Relaxed structures: P42/mnm MgF2(110) on I41/a SrAu2O4(112)

3 cells of MgF2(110) on 1 of SrAu2O4(112), with [1-10] along [11-1]; the film is strained by +3.5% and −3.8% in the plane and +0.8% along its normal. The learned potential PET-MAD placed the film on the substrate, for up to three pairs of terminations. DFT then relaxed up to 6 Å on each side of the interface, with the rest of the substrate held and the rest of the film rigid, and the same atoms of each slab alone.

The interface (24 Au, 72 F, 36 Mg, 48 O and 12 Sr atoms), relaxed in r2SCAN+rVV10:
192
Lattice="6.7145 0 0 0 8.7336 0 0 0 53.76" pbc="T T F"
O 3.777 4.119 7.137
Au 2.612 5.666 7.447
O 4.522 0.526 7.759
O 6.043 6.73 7.985
Sr 2.648 2.082 8.561
Sr 5.796 4.288 8.625
Au 1.005 7.515 8.672
Au 4.366 7.584 8.681
O 1.689 4.522 8.763
O 0.126 1.968 8.922
O 2.679 8.35 9.431
O 4.193 5.892 9.866
O 4.532 2.78 10.248
Au 5.749 1.173 10.342
Au 2.314 5.421 10.452
O 0.119 8.263 10.462
O 0.448 4.975 11
O 2.073 2.492 11.274
O 4.679 0.346 11.886
Sr 2.096 0.029 11.959
Au 0.389 3.276 12.039
Au 3.75 3.277 12.018
Sr 5.44 6.606 11.968
O 2.838 6.275 12.173
O 5.427 4.071 12.792
O 0.318 1.599 13.135
O 0.702 7.134 13.584
Au 5.168 1.092 13.683
Au 1.81 5.459 13.683
O 2.918 3.783 13.783
O 3.303 0.584 14.232
O 4.908 6.846 14.574
O 0.793 4.662 15.222
Sr 1.552 2.183 15.342
Sr 4.909 4.367 15.342
Au 3.23 7.642 15.342
Au 6.588 7.642 15.342
O 5.667 1.888 15.461
O 1.553 8.438 16.11
O 3.158 5.966 16.452
O 3.542 2.767 16.901
Au 4.65 1.092 17
Au 1.293 5.459 17
O 5.758 8.15 17.1
O 6.143 4.951 17.549
O 1.033 2.479 17.891
O 3.633 0.295 18.54
Sr 1.034 0 18.659
Au 2.713 3.275 18.659
Au 6.07 3.275 18.659
Sr 4.392 6.55 18.659
O 1.793 6.255 18.778
O 4.393 4.071 19.427
O 5.998 1.599 19.769
O 6.382 7.134 20.218
Au 4.133 1.092 20.317
Au 0.776 5.459 20.317
O 1.884 3.783 20.417
O 2.268 0.584 20.866
O 3.873 6.846 21.208
O 6.456 4.634 21.822
Sr 0.502 2.2 22.019
Sr 3.906 4.395 21.953
Au 2.181 7.635 21.953
Au 5.55 7.65 21.957
O 4.611 1.929 22.099
O 0.504 8.441 22.726
O 2.12 5.937 23.011
Au 3.53 1.083 23.547
Au 0.284 5.429 23.619
O 2.519 2.839 23.675
O 4.687 8.186 23.673
O 5.179 4.851 24.228
O 0.181 2.528 24.848
O 2.396 0.181 24.969
Sr 3.251 6.489 25.211
O 0.756 6.203 25.336
Au 1.891 3.356 25.502
Sr 0.013 8.576 25.493
Au 5.265 3.409 25.588
Au 3.668 0.972 26.268
O 3.573 4.187 26.258
O 4.563 7.983 26.734
O 5.201 1.959 27.008
F 1.216 4.294 27.397
F 1.306 7.575 27.531
F 1.286 1.579 27.629
Mg 1.204 5.981 28.622
F 3.276 6.025 28.604
F 5.88 5.998 28.597
Mg 4.611 7.545 28.739
Mg 1.325 0.167 28.948
Mg 1.285 3.047 28.898
F 3.316 3.081 28.924
Mg 4.548 4.574 28.895
F 6.017 0.182 28.99
F 3.337 0.286 29.014
Mg 4.777 1.711 28.968
F 5.995 3.257 29.061
F 1.324 4.621 30.071
F 1.276 7.356 30.128
F 1.257 1.643 30.233
F 4.562 4.605 30.848
F 4.612 7.443 30.794
F 4.662 1.678 30.898
F 2.595 0.189 32.136
Mg 4.617 0.187 32.131
F 6.642 0.183 32.147
F 2.595 3.118 32.142
F 6.647 3.135 32.141
Mg 1.271 4.577 32.103
F 6.634 6.012 32.137
Mg 1.259 7.463 32.121
Mg 1.256 1.655 32.177
Mg 4.62 3.13 32.168
F 2.599 6.024 32.17
Mg 4.614 6.038 32.155
F 4.619 1.661 33.458
F 4.619 4.572 33.458
F 4.619 7.484 33.458
F 1.262 1.661 34.127
F 1.262 4.573 34.127
F 1.262 7.484 34.127
Mg 1.262 0.206 35.427
F 3.284 0.211 35.429
F 5.955 0.204 35.427
Mg 4.62 1.663 35.427
Mg 1.262 3.117 35.427
F 3.284 3.122 35.429
F 5.955 3.115 35.427
Mg 4.62 4.575 35.427
Mg 1.262 6.029 35.427
F 3.284 6.033 35.429
F 5.955 6.026 35.427
Mg 4.62 7.486 35.427
F 1.261 1.661 36.727
F 1.261 4.572 36.727
F 1.261 7.484 36.727
F 4.619 1.661 37.395
F 4.619 4.573 37.395
F 4.619 7.484 37.395
F 2.598 0.204 38.696
Mg 4.619 0.206 38.696
F 6.641 0.211 38.697
Mg 1.262 1.663 38.696
F 2.598 3.115 38.696
Mg 4.619 3.117 38.696
F 6.641 3.122 38.697
Mg 1.262 4.575 38.696
F 2.598 6.026 38.696
Mg 4.619 6.029 38.696
F 6.641 6.033 38.697
Mg 1.262 7.486 38.696
F 4.619 1.661 39.996
F 4.619 4.572 39.996
F 4.619 7.484 39.996
F 1.262 1.661 40.664
F 1.262 4.573 40.664
F 1.262 7.484 40.664
Mg 1.262 0.206 41.941
Mg 1.262 3.117 41.941
Mg 1.262 6.028 41.941
F 3.279 0.206 41.987
F 5.961 0.206 41.986
Mg 4.62 1.662 42.02
F 3.279 3.117 41.987
F 5.961 3.117 41.986
Mg 4.62 4.573 42.02
F 3.279 6.028 41.987
F 5.961 6.028 41.986
Mg 4.62 7.485 42.02
F 1.26 1.661 43.256
F 1.26 4.572 43.256
F 1.26 7.483 43.256
F 4.62 1.662 44.004
F 4.62 4.574 44.004
F 4.62 7.485 44.004
Mg 1.263 1.662 45.171
Mg 1.263 4.573 45.171
Mg 1.263 7.484 45.171
F 2.532 0.206 45.386
Mg 4.62 0.208 45.414
F 6.71 0.205 45.382
F 2.532 3.117 45.386
Mg 4.62 3.119 45.414
F 6.71 3.116 45.382
F 2.532 6.028 45.386
Mg 4.62 6.03 45.414
F 6.71 6.027 45.382
F 4.618 1.663 46.6
F 4.618 4.574 46.6
F 4.618 7.485 46.6

The slab of I41/a SrAu2O4(112) alone (24 Au, 48 O and 12 Sr atoms), relaxed in r2SCAN+rVV10:
84
Lattice="6.7145 0 0 0 8.7336 0 0 0 33.6" pbc="T T F"
O 3.777 4.119 6.917
Au 2.612 5.666 7.226
O 4.522 0.526 7.538
O 6.043 6.73 7.764
Sr 2.648 2.082 8.34
Sr 5.796 4.288 8.404
O 1.689 4.522 8.543
Au 1.005 7.515 8.451
Au 4.366 7.584 8.46
O 0.126 1.968 8.701
O 2.679 8.35 9.21
O 4.193 5.892 9.645
O 4.532 2.78 10.027
Au 5.749 1.173 10.121
Au 2.314 5.421 10.232
O 0.119 8.263 10.241
O 0.448 4.975 10.779
O 2.073 2.492 11.053
Sr 2.096 0.029 11.739
O 4.679 0.346 11.666
Sr 5.44 6.606 11.747
Au 0.389 3.276 11.818
Au 3.75 3.277 11.797
O 2.838 6.275 11.952
O 5.427 4.071 12.572
O 0.318 1.599 12.914
O 0.702 7.134 13.363
Au 5.168 1.092 13.462
Au 1.81 5.459 13.462
O 2.918 3.783 13.562
O 3.303 0.584 14.011
O 4.908 6.846 14.353
O 0.793 4.662 15.001
Sr 1.552 2.183 15.121
Sr 4.909 4.367 15.121
Au 3.23 7.642 15.121
Au 6.588 7.642 15.121
O 5.667 1.888 15.24
O 1.553 8.438 15.889
O 3.158 5.966 16.231
O 3.542 2.767 16.68
Au 4.65 1.092 16.779
Au 1.293 5.459 16.779
O 5.758 8.15 16.879
O 6.143 4.951 17.328
O 1.033 2.479 17.67
O 3.633 0.295 18.319
Sr 1.034 0 18.438
Au 2.713 3.275 18.438
Au 6.07 3.275 18.438
Sr 4.392 6.55 18.438
O 1.793 6.255 18.558
O 4.393 4.071 19.206
O 5.998 1.599 19.548
O 6.382 7.134 19.997
Au 4.133 1.092 20.097
Au 0.776 5.459 20.097
O 1.884 3.783 20.196
O 2.268 0.584 20.645
O 3.873 6.846 20.988
O 6.436 4.74 21.618
Sr 0.509 2.202 21.739
Sr 3.879 4.351 21.761
Au 2.197 7.637 21.759
Au 5.563 7.618 21.755
O 4.64 1.824 21.905
O 0.516 8.436 22.526
O 2.152 5.982 22.903
O 2.524 2.604 23.317
Au 3.586 0.965 23.391
Au 0.29 5.428 23.438
O 4.768 8.084 23.516
O 5.114 4.968 23.936
O 0.1 2.692 24.338
Au 1.808 3.588 24.942
O 2.465 0.215 24.975
Sr 6.699 0.216 25.067
Sr 3.428 6.528 25.109
Au 5.212 3.471 25.239
O 0.939 5.486 25.363
O 3.459 4.117 25.948
Au 3.834 1.117 26.194
O 4.758 8.16 26.419
O 5.441 2.11 26.684

The strained slab of P42/mnm MgF2(110) alone (72 F and 36 Mg atoms), relaxed in r2SCAN+rVV10:
108
Lattice="6.7145 0 0 0 8.7336 0 0 0 33.6" pbc="T T F"
F 1.257 1.668 7.266
F 1.257 4.58 7.266
F 1.257 7.491 7.266
Mg 1.257 0.213 8.437
Mg 1.257 3.124 8.437
Mg 1.257 6.035 8.437
F 3.347 0.212 8.486
F 5.882 0.212 8.486
F 3.347 3.124 8.486
F 5.882 3.124 8.486
F 3.347 6.035 8.486
F 5.882 6.035 8.486
Mg 4.614 1.668 8.684
Mg 4.614 4.579 8.684
Mg 4.614 7.491 8.684
F 1.257 1.668 9.86
F 1.257 4.58 9.86
F 1.257 7.491 9.86
F 4.614 1.668 10.605
F 4.614 4.579 10.605
F 4.614 7.491 10.604
Mg 1.257 1.668 11.84
Mg 1.257 4.579 11.84
Mg 1.257 7.491 11.84
F 2.599 0.212 11.878
Mg 4.614 0.212 11.917
F 6.63 0.213 11.878
F 2.599 3.124 11.879
Mg 4.614 3.124 11.917
F 6.63 3.124 11.879
F 2.599 6.035 11.878
Mg 4.614 6.035 11.917
F 6.63 6.035 11.879
F 4.614 1.668 13.197
F 4.614 4.579 13.197
F 4.614 7.491 13.197
F 1.257 1.668 13.865
F 1.257 4.58 13.865
F 1.257 7.491 13.865
Mg 1.257 0.213 15.166
F 3.279 0.217 15.167
F 5.951 0.211 15.165
Mg 4.615 1.67 15.165
Mg 1.257 3.124 15.166
F 3.279 3.129 15.167
F 5.951 3.122 15.165
Mg 4.615 4.582 15.165
Mg 1.257 6.035 15.166
F 3.279 6.04 15.167
F 5.951 6.033 15.165
Mg 4.615 7.493 15.165
F 1.257 1.668 16.466
F 1.257 4.579 16.466
F 1.257 7.491 16.466
F 4.614 1.668 17.134
F 4.614 4.58 17.134
F 4.614 7.491 17.134
F 2.593 0.211 18.434
Mg 4.614 0.213 18.434
F 6.637 0.217 18.436
Mg 1.258 1.67 18.434
F 2.593 3.122 18.434
Mg 4.614 3.124 18.434
F 6.637 3.129 18.436
Mg 1.258 4.582 18.434
F 2.593 6.033 18.434
Mg 4.614 6.035 18.434
F 6.637 6.04 18.436
Mg 1.258 7.493 18.434
F 4.614 1.668 19.734
F 4.614 4.579 19.734
F 4.614 7.491 19.734
F 1.257 1.668 20.403
F 1.257 4.58 20.403
F 1.257 7.491 20.403
Mg 1.257 0.213 21.679
F 3.274 0.213 21.725
F 5.957 0.213 21.724
Mg 1.257 3.124 21.679
F 3.274 3.124 21.725
F 5.957 3.124 21.724
Mg 1.257 6.035 21.679
F 3.274 6.035 21.725
F 5.957 6.035 21.724
Mg 4.615 1.669 21.759
Mg 4.615 4.58 21.759
Mg 4.615 7.491 21.759
F 1.255 1.667 22.994
F 1.255 4.579 22.994
F 1.255 7.49 22.994
F 4.616 1.669 23.743
F 4.616 4.58 23.743
F 4.616 7.492 23.743
Mg 1.258 1.669 24.91
Mg 1.258 4.58 24.91
Mg 1.258 7.491 24.91
F 2.527 0.213 25.125
F 6.705 0.212 25.12
F 2.527 3.124 25.125
F 6.705 3.123 25.12
F 2.527 6.035 25.125
F 6.705 6.034 25.12
Mg 4.615 0.215 25.153
Mg 4.615 3.126 25.153
Mg 4.615 6.037 25.153
F 4.613 1.67 26.339
F 4.613 4.581 26.339
F 4.613 7.492 26.339
